Relaxed crystal structures

In2GeTe4 (P63/mmc), relaxed in r2SCAN+rVV10:
{"group": "P6_3/mmc", "cell": {"a": 4.167, "c": 28.086}, "sites": [["In", "4f", "1/3", "2/3", 0.6123], ["Ge", "2c", "1/3", "2/3", 0.25], ["Te", "4e", 0, 0, 0.1841], ["Te", "4f", "1/3", "2/3", 0.0575]]}

In2GeTe4 (P-3m1), relaxed in r2SCAN+rVV10:
{"group": "P-3m1", "cell": {"a": 4.367, "c": 14.594}, "sites": [["Ge", "1b", 0, 0, 0.5], ["In", "2d", "1/3", "2/3", 0.2065], ["Te", "2d", "1/3", "2/3", 0.3928], ["Te", "2d", "1/3", "2/3", 0.8846]]}

In2GeTe4 (P-3), relaxed in r2SCAN+rVV10:
{"group": "P-3", "cell": {"a": 7.233, "c": 30.447}, "sites": [["Ge", "2c", 0, 0, 0.0396], ["In", "2d", "1/3", "2/3", -0.0002], ["Te", "6g", 0.6538, -0.0013, 0.0619], ["Ge", "2d", "1/3", "2/3", 0.1948], ["Ge", "2d", "1/3", "2/3", 0.274], ["In", "2c", 0, 0, 0.2344], ["In", "2d", "2/3", "1/3", 0.2342], ["Te", "6g", 0.6792, 0.6676, 0.1725], ["Te", "6g", 0.9875, 0.6662, 0.2962], ["Te", "6g", 0.3327, -0.0018, 0.4068], ["In", "2c", 0, 0, 0.4545], ["In", "2d", "1/3", "2/3", 0.4551], ["In", "2d", "2/3", "1/3", 0.454]]}

In2GeTe4 (P1), relaxed in r2SCAN+rVV10:
{"group": "P1", "cell": {"a": 6.74, "b": 5.154, "c": 7.536, "alpha": 70.49, "beta": 72.48, "gamma": 90.84}, "sites": [["Ge", "1a", 0.01, 0.025, 0.91], ["In", "1a", 0.5268, 0.594, -0.0892], ["In", "1a", 0.8059, 0.3746, 0.4019], ["Te", "1a", 0.1532, 0.1988, 0.163], ["Te", "1a", 0.6094, 0.7972, 0.1931], ["Te", "1a", 0.428, 1.0301, 0.6264], ["Te", "1a", 0.9373, 0.5317, 0.681]]}

In2GeTe4 (P1), relaxed in r2SCAN+rVV10:
{"group": "P1", "cell": {"a": 7.498, "b": 7.554, "c": 42.851, "alpha": 90.28, "beta": 90.01, "gamma": 120.15}, "sites": [["Te", "1a", 0, 0, 0], ["Te", "1a", 0.3086, 0.6716, -0.0017], ["Te", "1a", 0.6174, 0.3077, 0.0003], ["In", "1a", -0.0322, 0.3274, 0.0258], ["In", "1a", 0.6517, 0.6687, 0.0252], ["Te", "1a", 0.3206, 0.0047, 0.0773], ["Te", "1a", 0.0248, 0.3213, 0.0906], ["Te", "1a", 0.6139, 0.6155, 0.0903], ["In", "1a", 0.6348, -0.0111, 0.1075], ["In", "1a", 0.0072, 0.6789, 0.1071], ["Te", "1a", 0.3326, 0.3323, 0.1658], ["Te", "1a", 0.634, 0.0334, 0.1733], ["Te", "1a", -0.0651, 0.6308, 0.1725], ["In", "1a", -0.0115, 0.0146, 0.1913], ["In", "1a", 0.3037, 0.649, 0.192], ["Te", "1a", 0.6478, 0.347, 0.2493], ["Te", "1a", -0.0579, -0.0505, 0.2568], ["Te", "1a", 0.3498, 0.6526, 0.2576], ["In", "1a", 0.3297, 0.0053, 0.2752], ["In", "1a", -0.0354, 0.3194, 0.2761], ["Te", "1a", 0.6627, 0.6637, 0.3332], ["Te", "1a", 0.2634, -0.0409, 0.3407], ["Te", "1a", -0.0335, 0.3635, 0.3417], ["In", "1a", 0.6339, -0.0214, 0.36], ["In", "1a", 0.3219, 0.345, 0.3593], ["Te", "1a", -0.0213, 0.6761, 0.4176], ["Te", "1a", 0.6807, -0.0179, 0.4256], ["Te", "1a", 0.2743, 0.2794, 0.4248], ["In", "1a", 0.2962, 0.6487, 0.4442], ["In", "1a", 0.6609, 0.3343, 0.4435], ["Te", "1a", -0.0058, -0.0071, 0.5011], ["Te", "1a", 0.2985, 0.6928, 0.5098], ["Te", "1a", 0.5949, 0.2884, 0.509], ["In", "1a", -0.0342, 0.3077, 0.528], ["In", "1a", 0.6543, 0.6749, 0.5275], ["Te", "1a", 0.3092, 0.0038, 0.5859], ["Te", "1a", 0.0128, 0.3106, 0.5935], ["Te", "1a", 0.6067, 0.6099, 0.5929], ["In", "1a", 0.6284, -0.0205, 0.6123], ["In", "1a", -0.0081, 0.6615, 0.6119], ["Te", "1a", 0.3283, 0.3095, 0.6682], ["Te", "1a", 0.632, 0.0117, 0.6782], ["Te", "1a", -0.0714, 0.6064, 0.6772], ["In", "1a", -0.012, -0.0077, 0.6951], ["In", "1a", 0.302, 0.6228, 0.6954], ["Te", "1a", 0.6358, 0.3492, 0.7557], ["Te", "1a", -0.0319, 0.0123, 0.7607], ["Te", "1a", 0.3029, 0.6778, 0.7603], ["Ge", "1a", 0.3242, 0.0557, 0.7929], ["Ge", "1a", -0.0489, 0.3633, 0.7915], ["Ge", "1a", 0.6341, 0.6627, 0.7901], ["Te", "1a", 0.6414, 0.0146, 0.8382], ["Te", "1a", -0.0315, 0.6745, 0.8383], ["Te", "1a", 0.3079, 0.3385, 0.8377], ["Ge", "1a", -0.0216, 0.0257, 0.871], ["Ge", "1a", 0.308, 0.7137, 0.8734], ["Ge", "1a", 0.636, 0.347, 0.8712], ["Te", "1a", 0.3068, -0.0068, 0.9188], ["Te", "1a", -0.024, 0.3397, 0.9182], ["Te", "1a", 0.6406, 0.6742, 0.9182], ["Ge", "1a", 0.6559, 0.0125, 0.9514], ["Ge", "1a", -0.036, 0.6694, 0.9511], ["Ge", "1a", 0.3101, 0.3792, 0.9536]]}

In2GeTe4 (Cmc21), relaxed in r2SCAN+rVV10:
{"group": "Cmc2_1", "cell": {"a": 4.31, "b": 37.412, "c": 6.019}, "sites": [["In", "4a", 0, 0.1032, 0], ["In", "4a", 0, 0.2175, 0.0043], ["Ge", "4a", 0, 0.4655, 0.0485], ["Te", "4a", 0, 0.0387, 0.2501], ["Te", "4a", 0, 0.1601, 0.2845], ["Te", "4a", 0, 0.2859, 0.1999], ["Te", "4a", 0, 0.3961, 0.1925]]}

In2GeTe4 (P21/m), relaxed in r2SCAN+rVV10:
{"group": "P2_1/m", "cell": {"a": 7.326, "b": 8.401, "c": 7.421, "beta": 91.19}, "sites": [["In", "2a", 0, 0, 0], ["In", "2e", 0.489, 0.25, 0.1924], ["Ge", "2e", 0.505, 0.25, 0.8431], ["Te", "2e", 0.1183, 0.25, 0.2511], ["Te", "2e", 0.8409, 0.25, 0.7436], ["Te", "4f", 0.3058, 0.0179, 0.7032]]}

In2GeTe4 (I4), relaxed in r2SCAN+rVV10:
{"group": "I4", "cell": {"a": 8.003, "c": 7.289}, "sites": [["In", "4b", 0, 0.5, 0], ["Ge", "2a", 0, 0, 0.1265], ["Te", "8c", 0.1822, 0.3004, 0.2492]]}

In2GeTe4 (P-1), relaxed in r2SCAN+rVV10:
{"group": "P-1", "cell": {"a": 8.484, "b": 7.203, "c": 7.561, "alpha": 88.72, "beta": 89.9, "gamma": 89.85}, "sites": [["Ge", "2i", 0.1165, 0.2345, 0.6534], ["In", "2i", 0.1131, 0.2645, 0.3088], ["In", "2i", 0.6155, 0.2528, 0.5105], ["Te", "2i", 0.1659, 0.5609, 0.7899], ["Te", "2i", 0.8558, 0.1034, 0.7998], ["Te", "2i", 0.3721, 0.0514, 0.7456], ["Te", "2i", 0.601, 0.5644, 0.7509]]}

In2GeTe4 (P3), relaxed in r2SCAN+rVV10:
{"group": "P3", "cell": {"a": 7.224, "c": 30.639}, "sites": [["Ge", "1a", 0, 0, 0.0396], ["Ge", "1a", 0, 0, 0.9609], ["In", "1b", "1/3", "2/3", 0], ["In", "1c", "2/3", "1/3", 0.0005], ["Te", "3d", 0.6536, 0.9986, 0.0618], ["Te", "3d", 0.3464, 0.0014, 0.9387], ["Ge", "1b", "1/3", "2/3", 0.1937], ["Ge", "1b", "1/3", "2/3", 0.2724], ["Ge", "1c", "2/3", "1/3", 0.8069], ["Ge", "1c", "2/3", "1/3", 0.7282], ["In", "1a", 0, 0, 0.2336], ["In", "1a", 0, 0, 0.7669], ["In", "1c", "2/3", "1/3", 0.2334], ["In", "1b", "1/3", "2/3", 0.7671], ["Te", "3d", 0.6797, 0.6675, 0.1718], ["Te", "3d", 0.3202, 0.3325, 0.8287], ["Te", "3d", 0.9879, 0.6663, 0.2949], ["Te", "3d", 0.012, 0.3337, 0.7056], ["Te", "1a", 0, 0, 0.4075], ["Te", "1b", "1/3", "2/3", 0.4074], ["Te", "1c", "2/3", "1/3", 0.4073], ["Te", "1a", 0, 0, 0.5928], ["Te", "1b", "1/3", "2/3", 0.5931], ["Te", "1c", "2/3", "1/3", 0.5929], ["In", "3d", 0.3337, 0.0005, 0.4549], ["In", "3d", 0.3333, -0.0005, 0.5454]]}

In2GeTe4 (P21), relaxed in r2SCAN+rVV10:
{"group": "P2_1", "cell": {"a": 7.469, "b": 4.36, "c": 42.129, "beta": 92.62}, "sites": [["In", "2a", 0.0385, 0, 0.1028], ["In", "2a", 0.1888, 0.525, 0.6708], ["In", "2a", 0.2438, 0.5027, 0.8129], ["In", "2a", 0.2635, 0.5021, 0.1867], ["In", "2a", 0.3126, 0.5273, 0.3298], ["In", "2a", 0.3461, 1.0015, 0.0224], ["Ge", "2a", 0.0422, 0.6298, 0.4199], ["Ge", "2a", 0.2501, 0.1355, 0.5], ["Ge", "2a", 0.4575, 0.63, 0.5803], ["Te", "2a", -0.0046, 0.0017, 0.0377], ["Te", "2a", 0.0342, 0.021, 0.7039], ["Te", "2a", 0.1024, 1.002, 0.2176], ["Te", "2a", 0.0985, 0.7032, 0.5395], ["Te", "2a", 0.2016, 0.1843, 0.3825], ["Te", "2a", 0.2711, 0.4998, 0.121], ["Te", "2a", 0.298, 0.1844, 0.6177], ["Te", "2a", 0.3029, 0.4971, 0.8763], ["Te", "2a", 0.4016, 0.7033, 0.4605], ["Te", "2a", 0.3993, 0.0023, 0.7798], ["Te", "2a", 0.4317, 1.0015, 0.9566], ["Te", "2a", 0.4632, 0.0226, 0.2963]]}
